Relaxed structures: P63/mmc TlInS2(0001) on I-42d CuInS2(101)

8 cells of TlInS2(0001) on 3 of CuInS2(101), with [01-10] along [11-1]; the film is strained by +1.8% and −1.9% in the plane and +0.1% along its normal. The learned potential PET-MAD placed the film on the substrate, for up to three pairs of terminations. DFT then relaxed up to 6 Å on each side of the interface, with the rest of the substrate held and the rest of the film rigid, and the same atoms of each slab alone.

The interface (30 Cu, 54 In, 108 S and 24 Tl atoms), relaxed in r2SCAN+rVV10:
216
Lattice="-2.7485 6.1944 0 -13.7427 -6.1944 0 0 0 60.48" pbc="T T F"
S -12.278 -4.136 6.828
S -9.529 2.058 6.828
S -4.032 2.058 6.828
Cu -13.749 -5.532 7.465
Cu -11 0.662 7.465
Cu -5.503 0.662 7.465
Cu -13.433 -2.775 8.116
Cu -7.936 -2.775 8.116
Cu -5.187 3.42 8.116
S -12.501 -0.626 8.295
S -7.004 -0.626 8.295
S -1.507 -0.626 8.295
In -11.098 -4.754 8.876
In -8.35 1.441 8.876
In -2.853 1.441 8.876
S -15.016 -2.957 9.659
S -9.519 -2.957 9.659
S -6.77 3.237 9.659
In -10.993 -1.04 10.244
In -5.496 -1.04 10.244
In -2.747 5.154 10.244
S -12.349 -5.336 10.983
S -9.6 0.859 10.983
S -4.103 0.859 10.983
Cu -13.73 -3.565 11.466
Cu -8.233 -3.566 11.466
Cu -5.484 2.629 11.466
S -12.528 -1.709 12.078
S -7.031 -1.709 12.078
S -4.282 4.486 12.078
Cu -13.743 0.145 12.693
Cu -8.246 0.145 12.693
Cu -2.749 0.145 12.693
S -9.62 -4.267 13.166
S -6.871 1.927 13.166
S -1.374 1.927 13.166
In -10.994 -2.343 13.925
In -5.497 -2.343 13.925
In -2.749 3.852 13.925
S -14.957 -0.489 14.541
S -9.46 -0.489 14.541
S -3.963 -0.489 14.541
In -13.743 -4.83 15.156
In -10.994 1.364 15.156
In -5.497 1.364 15.156
S -12.368 -2.906 15.915
S -6.871 -2.906 15.915
S -4.123 3.289 15.915
Cu -13.743 -1.123 16.388
Cu -8.246 -1.123 16.388
Cu -2.748 -1.123 16.388
S -12.528 0.73 17.004
S -7.031 0.73 17.004
S -1.534 0.73 17.004
Cu -10.994 -3.611 17.62
Cu -8.246 2.584 17.62
Cu -2.749 2.584 17.62
S -15.117 -1.828 18.092
S -9.62 -1.828 18.092
S -4.123 -1.828 18.092
In -13.743 -6.098 18.851
In -10.994 0.097 18.851
In -5.497 0.096 18.851
S -12.209 -4.244 19.467
S -9.46 1.95 19.467
S -3.963 1.95 19.467
In -13.743 -2.391 20.083
In -8.246 -2.391 20.083
In -5.497 3.803 20.083
S -12.368 -0.467 20.841
S -6.871 -0.467 20.841
S -1.374 -0.467 20.841
Cu -10.994 -4.878 21.314
Cu -8.246 1.316 21.314
Cu -2.749 1.316 21.314
S -9.78 -3.025 21.93
S -7.031 3.17 21.93
S -1.534 3.17 21.93
Cu -10.994 -1.171 22.546
Cu -5.497 -1.171 22.546
Cu -2.749 5.023 22.546
S -15.117 0.611 23.019
S -9.62 0.611 23.019
S -4.123 0.611 23.019
In -13.743 -3.659 23.778
In -8.246 -3.659 23.778
In -5.497 2.536 23.778
S -12.209 -1.805 24.393
S -6.712 -1.805 24.393
S -3.963 4.389 24.393
In -13.743 0.048 25.009
In -8.246 0.048 25.009
In -2.749 0.048 25.009
S -9.619 -4.215 25.751
S -6.868 1.967 25.772
S -1.38 1.972 25.769
Cu -10.991 -2.429 26.238
Cu -5.489 -2.426 26.246
Cu -2.746 3.756 26.227
S -15.33 -0.549 26.817
S -9.738 -0.613 26.884
S -4.251 -0.593 26.881
Cu -10.943 1.262 27.405
Cu -5.52 1.23 27.503
Cu -13.828 -4.937 27.56
S -12.441 -3.11 27.873
S -9.611 3.05 27.947
S -4.163 3.067 27.883
In -13.784 -1.148 28.649
In -8.252 -1.23 28.813
In -2.758 -1.204 28.788
S -12.249 0.714 29.187
S -6.613 0.536 29.379
S -1.195 0.608 29.449
In -2.595 2.589 29.723
In -10.977 -3.61 29.789
In -8.051 2.478 29.763
S -14.997 -1.798 30.667
S -9.582 -1.883 30.773
S -6.74 4.254 30.793
Tl -4.474 2.605 31.928
Tl -12.963 -4.247 32.021
Tl -12.43 -0.473 32.046
Tl -9.178 1.214 32.179
S -1.241 2.194 33.839
S -4.435 4.516 33.945
S -11.619 -2.461 34.038
S -8.263 -0.711 33.973
S -14.728 -0.032 33.98
S -4.827 0.802 33.969
S -11.261 1.496 34.001
S -7.912 3.053 34.002
In -3.857 -1.343 35.334
In -0.418 0.192 35.348
In -7.266 -2.879 35.448
In -13.814 -2.196 35.377
In -6.994 1.024 35.42
In -10.76 -4.485 35.483
In -10.361 -0.56 35.457
In -3.598 2.526 35.463
S -9.449 -2.65 36.848
S -6.02 -1.043 36.823
S -2.588 0.454 36.771
S -2.237 4.29 36.79
S -12.937 -4.22 36.908
S -12.568 -0.346 36.852
S -5.736 2.815 36.915
S -9.148 1.25 36.951
Tl -11.669 -2.357 39.124
Tl -8.233 -0.808 39.124
Tl -14.761 -0.034 39.124
Tl -4.798 0.74 39.124
Tl -11.326 1.515 39.124
Tl -1.362 2.289 39.124
Tl -7.89 3.063 39.124
Tl -4.454 4.612 39.124
S -12.916 -4.18 41.399
S -9.481 -2.631 41.399
S -6.045 -1.083 41.399
S -12.573 -0.309 41.399
S -2.609 0.466 41.399
S -9.137 1.24 41.399
S -5.701 2.789 41.399
S -2.266 4.337 41.399
In -10.741 -4.435 42.844
In -7.306 -2.887 42.844
In -13.833 -2.112 42.844
In -3.87 -1.338 42.844
In -10.398 -0.564 42.844
In -0.434 0.21 42.844
In -6.962 0.985 42.844
In -3.526 2.533 42.844
S -11.658 -2.368 44.29
S -8.223 -0.82 44.29
S -14.75 -0.045 44.29
S -4.787 0.729 44.29
S -11.315 1.503 44.29
S -1.351 2.277 44.29
S -7.879 3.052 44.29
S -4.443 4.6 44.29
Tl -12.906 -4.193 46.565
Tl -9.47 -2.645 46.565
Tl -6.034 -1.096 46.565
Tl -12.562 -0.322 46.565
Tl -2.599 0.452 46.565
Tl -9.126 1.227 46.565
Tl -5.691 2.775 46.565
Tl -2.255 4.324 46.565
S -11.668 -2.34 48.836
S -8.232 -0.792 48.836
S -14.742 -0.06 48.836
S -4.796 0.757 48.836
S -11.306 1.488 48.836
S -1.361 2.305 48.836
S -7.87 3.037 48.836
S -4.435 4.585 48.836
In -10.749 -4.409 50.267
In -7.313 -2.861 50.267
In -13.827 -2.123 50.285
In -3.878 -1.312 50.267
In -10.392 -0.575 50.285
In -0.442 0.236 50.267
In -6.956 0.974 50.285
In -3.52 2.522 50.285
S -12.908 -4.19 51.697
S -9.472 -2.641 51.697
S -6.036 -1.093 51.697
S -12.582 -0.279 51.735
S -2.601 0.456 51.697
S -9.146 1.269 51.735
S -5.711 2.818 51.735
S -2.275 4.366 51.735
Tl -14.792 0.031 53.664
Tl -11.357 1.58 53.664
Tl -7.921 3.128 53.664
Tl -4.485 4.677 53.664

The strained slab of P63/mmc TlInS2(0001) alone (24 In, 48 S and 24 Tl atoms), relaxed in r2SCAN+rVV10:
96
Lattice="-2.7485 6.1944 0 -13.7427 -6.1944 0 0 0 35.84" pbc="T T F"
Tl -12.978 -4.236 7.148
Tl -12.522 -0.339 7.134
Tl -8.97 1.25 7.134
Tl -3.627 2.543 7.114
S -11.682 -2.384 9.024
S -14.724 -0.029 9.024
S -11.292 1.463 9.03
S -8.229 -0.79 9.081
S -4.768 0.78 9.122
S -1.345 2.264 9.062
S -7.884 3.039 9.09
S -4.421 4.57 9.112
In -10.713 -4.477 10.513
In -7.264 -2.856 10.501
In -13.81 -2.161 10.517
In -3.864 -1.307 10.464
In -10.347 -0.55 10.516
In -0.457 0.179 10.499
In -6.971 1.004 10.511
In -3.585 2.535 10.642
S -12.897 -4.222 11.926
S -9.472 -2.66 11.902
S -12.552 -0.344 11.927
S -6.029 -1.058 11.957
S -2.588 0.469 11.989
S -9.155 1.258 12
S -5.749 2.823 12.029
S -2.221 4.342 11.954
Tl -11.665 -2.351 14.236
Tl -8.229 -0.802 14.236
Tl -14.757 -0.028 14.236
Tl -4.794 0.747 14.236
Tl -11.321 1.521 14.236
Tl -1.358 2.295 14.236
Tl -7.886 3.069 14.236
Tl -4.45 4.618 14.236
S -12.912 -4.174 16.511
S -9.476 -2.625 16.511
S -6.041 -1.077 16.511
S -12.568 -0.302 16.511
S -2.605 0.472 16.511
S -9.133 1.246 16.511
S -5.697 2.795 16.511
S -2.261 4.343 16.511
In -10.737 -4.429 17.956
In -7.301 -2.881 17.956
In -13.829 -2.106 17.956
In -3.866 -1.332 17.956
In -10.393 -0.558 17.956
In -0.43 0.217 17.956
In -6.958 0.991 17.956
In -3.522 2.539 17.956
S -11.654 -2.362 19.402
S -8.218 -0.814 19.402
S -14.746 -0.039 19.402
S -4.783 0.735 19.402
S -11.31 1.509 19.402
S -1.347 2.284 19.402
S -7.875 3.058 19.402
S -4.439 4.607 19.402
Tl -12.901 -4.187 21.678
Tl -9.466 -2.638 21.678
Tl -6.03 -1.09 21.678
Tl -12.558 -0.316 21.678
Tl -2.594 0.459 21.678
Tl -9.122 1.233 21.678
Tl -5.686 2.782 21.678
Tl -2.251 4.33 21.678
S -11.663 -2.334 23.948
S -8.227 -0.785 23.948
S -14.737 -0.054 23.948
S -4.792 0.763 23.948
S -11.302 1.495 23.948
S -1.356 2.312 23.948
S -7.866 3.043 23.948
S -4.43 4.592 23.948
In -10.745 -4.403 25.38
In -7.309 -2.854 25.38
In -13.823 -2.117 25.397
In -3.873 -1.306 25.38
In -10.387 -0.569 25.397
In -0.438 0.243 25.38
In -6.952 0.98 25.397
In -3.516 2.529 25.397
S -12.903 -4.184 26.809
S -9.468 -2.635 26.809
S -6.032 -1.087 26.809
S -12.578 -0.273 26.847
S -2.596 0.462 26.809
S -9.142 1.276 26.847
S -5.707 2.824 26.847
S -2.271 4.373 26.847
Tl -14.788 0.038 28.776
Tl -11.352 1.586 28.776
Tl -7.917 3.135 28.776
Tl -4.481 4.683 28.776

The interface (30 Cu, 54 In, 108 S and 24 Tl atoms), relaxed in r2SCAN+rVV10:
216
Lattice="-2.7485 6.1944 0 -13.7427 -6.1944 0 0 0 60.48" pbc="T T F"
S -12.39 -0.529 6.86
S -6.893 -0.529 6.86
S -1.396 -0.528 6.86
S -14.881 -2.906 8.061
S -9.383 -2.906 8.061
In -13.353 1.217 8.145
In -7.856 1.217 8.145
In -2.358 1.217 8.145
S -6.635 3.288 8.061
In -10.977 -1.175 8.726
In -5.48 -1.175 8.726
In -2.731 5.019 8.726
S -12.477 -5.368 9.643
S -9.729 0.827 9.643
S -4.232 0.827 9.643
Cu -13.845 -3.522 10.001
Cu -8.348 -3.522 10.001
Cu -5.6 2.672 10.001
S -12.506 -1.733 10.645
S -7.009 -1.733 10.645
S -4.26 4.461 10.645
Cu -13.725 0.115 11.247
Cu -8.227 0.115 11.247
Cu -2.73 0.115 11.247
S -9.634 -4.272 11.756
S -6.885 1.922 11.756
S -1.388 1.922 11.756
In -10.994 -2.343 12.504
In -5.497 -2.343 12.504
In -2.749 3.852 12.504
S -14.957 -0.489 13.12
S -9.46 -0.489 13.12
S -3.963 -0.489 13.12
In -13.743 -4.83 13.736
In -10.994 1.364 13.736
In -5.497 1.364 13.736
S -12.368 -2.906 14.495
S -6.871 -2.906 14.495
S -4.123 3.289 14.495
Cu -13.743 -1.123 14.968
Cu -8.246 -1.123 14.968
Cu -2.748 -1.123 14.968
S -12.528 0.73 15.583
S -7.031 0.73 15.583
S -1.534 0.73 15.583
Cu -10.994 -3.611 16.199
Cu -8.246 2.584 16.199
Cu -2.749 2.584 16.199
S -15.117 -1.828 16.672
S -9.62 -1.828 16.672
S -4.123 -1.828 16.672
In -13.743 -6.098 17.431
In -10.994 0.097 17.431
In -5.497 0.096 17.431
S -12.209 -4.244 18.047
S -9.46 1.95 18.047
S -3.963 1.95 18.047
In -13.743 -2.391 18.662
In -8.246 -2.391 18.662
In -5.497 3.803 18.662
S -12.368 -0.467 19.421
S -6.871 -0.467 19.421
S -1.374 -0.467 19.421
Cu -10.994 -4.878 19.894
Cu -8.246 1.316 19.894
Cu -2.749 1.316 19.894
S -9.78 -3.025 20.51
S -7.031 3.17 20.51
S -1.534 3.17 20.51
Cu -10.994 -1.171 21.126
Cu -5.497 -1.171 21.126
Cu -2.749 5.023 21.126
S -15.117 0.611 21.598
S -9.62 0.611 21.598
S -4.123 0.611 21.598
In -13.743 -3.659 22.357
In -8.246 -3.659 22.357
In -5.497 2.536 22.357
S -12.209 -1.805 22.973
S -6.712 -1.805 22.973
S -3.963 4.389 22.973
In -13.743 0.048 23.589
In -8.246 0.048 23.589
In -2.749 0.048 23.589
S -9.62 -4.222 24.347
S -6.871 1.973 24.347
S -1.374 1.973 24.347
Cu -10.994 -2.439 24.82
Cu -5.497 -2.439 24.82
Cu -2.749 3.755 24.82
S -15.277 -0.586 25.436
S -9.78 -0.586 25.436
S -4.282 -0.586 25.436
Cu -13.758 -4.937 26.056
Cu -10.998 1.27 26.059
Cu -5.486 1.288 26.052
S -12.379 -3.155 26.507
S -9.559 2.996 26.542
S -4.098 3.048 26.55
In -8.134 -1.217 27.174
In -13.777 -1.267 27.292
In -2.739 -1.234 27.276
S -12.259 0.624 27.878
S -6.682 0.655 27.923
S -1.281 0.692 27.892
In -11.059 -3.719 28.541
In -8.333 2.412 28.664
In -2.923 2.429 28.683
S -9.624 -1.718 29.089
S -15.291 -1.697 29.249
S -4.176 -1.752 29.274
Cu -10.713 0.314 29.443
Cu -13.578 -5.846 29.576
Cu -5.235 0.306 29.606
Cu -8.183 -2.971 30.179
Cu -13.723 -2.805 30.216
Cu -5.471 3.225 30.282
S -12.274 -4.332 30.574
S -9.509 1.681 30.678
S -4.016 1.752 30.772
Tl -1.217 -0.124 31.9
Tl -6.521 -1.022 31.964
Tl -12.907 -0.514 31.961
Tl -9.904 -2.873 32.257
S -15.146 -0.26 33.853
S -1.741 2.035 33.897
S -8.35 2.98 33.93
S -4.891 4.442 33.944
S -12.06 -2.518 33.977
S -8.636 -0.953 33.99
S -5.252 0.565 33.953
S -11.75 1.273 33.986
In -14.313 -2.315 35.319
In -3.929 2.366 35.289
In -11.175 -4.692 35.396
In -7.677 -3.009 35.421
In -4.336 -1.475 35.366
In -0.907 0.033 35.424
In -7.369 0.901 35.386
In -10.818 -0.766 35.483
S -13.328 -4.365 36.801
S -9.893 -2.842 36.828
S -13.029 -0.532 36.846
S -3.071 0.323 36.846
S -9.56 1.083 36.83
S -6.102 2.666 36.809
S -2.689 4.157 36.791
S -6.488 -1.207 36.903
Tl -12.1 -2.518 39.093
Tl -8.665 -0.969 39.093
Tl -15.192 -0.195 39.093
Tl -5.229 0.579 39.093
Tl -11.757 1.354 39.093
Tl -1.793 2.128 39.093
Tl -8.321 2.902 39.093
Tl -4.885 4.451 39.093
S -13.347 -4.341 41.368
S -9.912 -2.792 41.368
S -6.476 -1.244 41.368
S -13.004 -0.469 41.368
S -3.04 0.305 41.368
S -9.568 1.079 41.368
S -6.133 2.628 41.368
S -2.697 4.176 41.368
In -11.172 -4.596 42.814
In -7.737 -3.048 42.814
In -14.264 -2.273 42.814
In -4.301 -1.499 42.814
In -10.829 -0.725 42.814
In -0.865 0.05 42.814
In -7.393 0.824 42.814
In -3.957 2.372 42.814
S -12.089 -2.529 44.259
S -8.654 -0.981 44.259
S -15.181 -0.206 44.259
S -5.218 0.568 44.259
S -11.746 1.342 44.259
S -1.782 2.117 44.259
S -8.31 2.891 44.259
S -4.875 4.439 44.259
Tl -13.337 -4.354 46.535
Tl -9.901 -2.805 46.535
Tl -6.465 -1.257 46.535
Tl -12.993 -0.483 46.535
Tl -3.03 0.292 46.535
Tl -9.557 1.066 46.535
Tl -6.122 2.615 46.535
Tl -2.686 4.163 46.535
S -12.081 -2.544 48.805
S -8.645 -0.995 48.805
S -15.191 -0.178 48.805
S -5.209 0.553 48.805
S -11.755 1.37 48.805
S -1.774 2.102 48.805
S -8.319 2.919 48.805
S -4.884 4.468 48.805
In -14.272 -2.247 50.237
In -10.837 -0.699 50.237
In -7.401 0.85 50.237
In -3.965 2.398 50.237
In -11.166 -4.607 50.255
In -7.731 -3.059 50.255
In -4.295 -1.51 50.255
In -0.859 0.039 50.255
S -13.357 -4.312 51.704
S -9.921 -2.763 51.704
S -6.486 -1.214 51.704
S -12.995 -0.479 51.666
S -3.05 0.334 51.704
S -9.56 1.069 51.666
S -6.124 2.618 51.666
S -2.688 4.166 51.666
Tl -12.131 -2.453 53.633
Tl -8.696 -0.904 53.633
Tl -5.26 0.645 53.633
Tl -1.824 2.193 53.633
